Relaxed structures: ZrS2I2

One point defect at a time was put into ZrS2I2: Zr-on-S antisite (site 1 of 2); I-on-S antisite (site 1 of 2); Zr vacancy. The perfect cell has 30 atoms. Its lattice was held, and the atoms relaxed.

ZrS2I2 (C2/m), relaxed in r2SCAN+D3(BJ):
{"group": "C2/m", "cell": {"a": 7.29, "b": 12.354, "c": 7.484, "beta": 110.35}, "sites": [["I", "8j", 0.2398, 0.1993, 0.7547], ["S", "4i", 0.1218, 0, 0.2846], ["S", "4i", 0.212, 0.5, 0.8887], ["Zr", "4g", 0, 0.1364, 0]]}

ZrS2I2 (C2/m), relaxed in rVV10:
{"group": "C2/m", "cell": {"a": 7.317, "b": 12.455, "c": 7.425, "beta": 110.83}, "sites": [["I", "8j", 0.2416, 0.1974, 0.7501], ["S", "4i", 0.1246, 0, 0.2923], ["S", "4i", 0.2077, 0.5, 0.8848], ["Zr", "4g", 0, 0.136, 0]]}

A neutral Zr-on-S antisite (site 1 of 2) in ZrS2I2 (C2/m), 30-atom cell, spin-polarized, relaxed in r2SCAN+D3(BJ):
30
Lattice="-1.1259 -6.1771 -7.0042 -1.1259 6.1771 -7.0042 9.8083 0 -7.1338" pbc="T T T"
Zr 6.607 0 -18.208
S 4.921 0 -16.134
I 7.482 -2.209 -15.994
I 7.482 2.209 -15.994
S 3.149 0 -15.066
Zr 5.016 -1.546 -14.118
Zr 5.016 1.546 -14.118
S 6.879 0 -13.2
S -1.087 0 -12.523
I 6.423 -3.899 -12.437
I 2.717 -2.463 -12.378
I 2.717 2.463 -12.378
I 6.423 3.899 -12.437
S 5.178 0 -12.048
S 2.494 0 -9.112
I 4.997 -2.478 -8.813
I 4.997 2.478 -8.813
I 1.359 -3.841 -8.705
I 1.359 3.841 -8.705
S 8.07 0 -8.129
S 0.805 0 -7.927
Zr -1.046 -4.569 -7.093
Zr 2.59 -1.68 -7.107
Zr 2.59 1.68 -7.107
Zr -1.046 4.569 -7.093
S 4.404 0 -6.317
I 0.169 -2.391 -5.412
I 0.169 2.391 -5.412
S 2.731 0 -5.114
S -0.024 0 -2.105

A neutral Zr-on-S antisite (site 1 of 2) in ZrS2I2 (C2/m), 30-atom cell, spin-polarized, relaxed in rVV10:
30
Lattice="-1.1148 -6.2274 -6.9252 -1.1148 6.2274 -6.9252 9.8604 0 -7.0773" pbc="T T T"
Zr 6.707 0 -18.091
S 4.985 0 -15.998
I 7.582 -2.207 -15.847
I 7.582 2.207 -15.847
S 3.171 0 -14.924
Zr 5.063 -1.564 -13.961
Zr 5.063 1.564 -13.961
S 6.947 0 -13.024
S -1.011 0 -12.397
I 6.432 -3.924 -12.291
I 6.432 3.924 -12.291
I 2.725 -2.465 -12.209
I 2.725 2.465 -12.209
S 5.21 0 -11.866
S 2.529 0 -9.072
I 5.061 -2.48 -8.761
I 5.061 2.48 -8.761
I 1.401 -3.887 -8.639
I 1.401 3.887 -8.639
S 8.094 0 -8.077
S 0.805 0 -7.878
Zr -1.051 -4.577 -7.016
Zr 2.617 -1.686 -7.037
Zr 2.617 1.686 -7.037
Zr -1.051 4.577 -7.016
S 4.46 0 -6.227
I 0.154 -2.384 -5.315
I 0.154 2.384 -5.315
S 2.753 0 -5.012
S -0.016 0 -2.119

A neutral I-on-S antisite (site 1 of 2) in ZrS2I2 (C2/m), 30-atom cell, spin-polarized, relaxed in r2SCAN+D3(BJ):
30
Lattice="-1.1259 -6.1771 -7.0042 -1.1259 6.1771 -7.0042 9.8083 0 -7.1338" pbc="T T T"
I 7.754 0 -18.51
S 4.883 0 -16.139
I 7.376 -2.561 -15.817
I 7.376 2.561 -15.817
S 3.213 0 -14.924
Zr 5.018 -1.683 -14.131
Zr 5.018 1.683 -14.131
S -0.326 0 -13.598
S 6.837 0 -13.369
I 6.314 -3.634 -12.363
I 2.638 -2.441 -12.397
I 2.638 2.441 -12.397
I 6.314 3.634 -12.363
S 5.186 0 -12.141
S 2.357 0 -9.086
S 9.491 0 -9.087
I 1.2 -3.655 -8.809
I 4.881 -2.451 -8.83
I 4.881 2.451 -8.83
I 1.2 3.655 -8.809
S 0.708 0 -7.854
S 8.046 0 -7.638
Zr 2.529 -1.676 -7.085
Zr 2.529 1.676 -7.085
Zr -1.061 -4.481 -6.938
Zr -1.061 4.481 -6.938
S 4.362 0 -6.334
I 0.163 -2.384 -5.311
I 0.163 2.384 -5.311
S 2.721 0 -5.09

A neutral I-on-S antisite (site 1 of 2) in ZrS2I2 (C2/m), 30-atom cell, spin-polarized, relaxed in rVV10:
30
Lattice="-1.1148 -6.2274 -6.9252 -1.1148 6.2274 -6.9252 9.8604 0 -7.0773" pbc="T T T"
I 7.861 0 -18.266
S 4.94 0 -16.022
I 7.452 -2.575 -15.685
I 7.452 2.575 -15.685
S 3.235 0 -14.792
Zr 5.066 -1.693 -13.983
Zr 5.066 1.693 -13.983
S -0.258 0 -13.475
S 6.914 0 -13.207
I 6.339 -3.696 -12.207
I 2.646 -2.436 -12.235
I 2.646 2.436 -12.235
I 6.339 3.696 -12.207
S 5.234 0 -11.962
S 9.528 0 -9.073
S 2.384 0 -9.043
I 1.248 -3.699 -8.76
I 4.943 -2.444 -8.769
I 4.943 2.444 -8.769
I 1.248 3.699 -8.76
S 0.703 0 -7.799
S 8.076 0 -7.587
Zr 2.551 -1.683 -7.01
Zr 2.551 1.683 -7.01
Zr -1.04 -4.526 -6.861
Zr -1.04 4.526 -6.861
S 4.41 0 -6.241
I 0.144 -2.38 -5.222
I 0.144 2.38 -5.222
S 2.738 0 -4.983

A neutral Zr vacancy in ZrS2I2 (C2/m), 30-atom cell, spin-polarized, relaxed in r2SCAN+D3(BJ):
{"group": "C2", "cell": {"a": 14.188, "b": 12.354, "c": 12.128, "beta": 116.9}, "sites": [["I", "4c", 0.0024, 0.4715, 0.731], ["I", "4c", 0.0061, 0.8677, 0.758], ["I", "4c", 0.1341, 0.3601, 0.0794], ["I", "4c", 0.1686, 0.9735, 0.0913], ["I", "4c", 0.1737, 0.3605, 0.5875], ["I", "4c", 0.1738, 0.9664, 0.5838], ["S", "4c", 0.0216, 0.1643, 0.1863], ["S", "4c", 0.0312, 0.1608, 0.3607], ["S", "4c", 0.1133, 0.6627, 0.143], ["S", "4c", 0.1163, 0.662, 0.9836], ["S", "4c", 0.2017, 0.6699, 0.5163], ["S", "4c", 0.2097, 0.6721, 0.6898], ["Zr", "2a", 0, 0.814, 0], ["Zr", "4c", 0.1542, 0.3047, 0.332], ["Zr", "4c", 0.1652, 0.0316, 0.3354]]}

A neutral Zr vacancy in ZrS2I2 (C2/m), 30-atom cell, spin-polarized, relaxed in rVV10 (doubtful):
{"group": "C2", "cell": {"a": 14.029, "b": 12.455, "c": 12.137, "beta": 116.52}, "sites": [["I", "4c", 0.0015, 0.476, 0.2569], ["I", "4c", 0.0039, 0.8644, 0.7552], ["I", "4c", 0.1622, 0.3535, 0.0824], ["I", "4c", 0.1665, 0.9702, 0.5817], ["I", "4c", 0.1672, 0.363, 0.5823], ["I", "4c", 0.1705, 0.971, 0.0893], ["S", "4c", 0.026, 0.1669, 0.1774], ["S", "4c", 0.0276, 0.1657, 0.3507], ["S", "4c", 0.1243, 0.6608, 0.1467], ["S", "4c", 0.127, 0.6629, 0.9848], ["S", "4c", 0.1985, 0.6693, 0.6844], ["S", "4c", 0.1993, 0.6693, 0.5125], ["Zr", "2a", 0, 0.8075, 0], ["Zr", "4c", 0.1607, 0.3053, 0.3265], ["Zr", "4c", 0.1661, 0.0326, 0.3339]]}
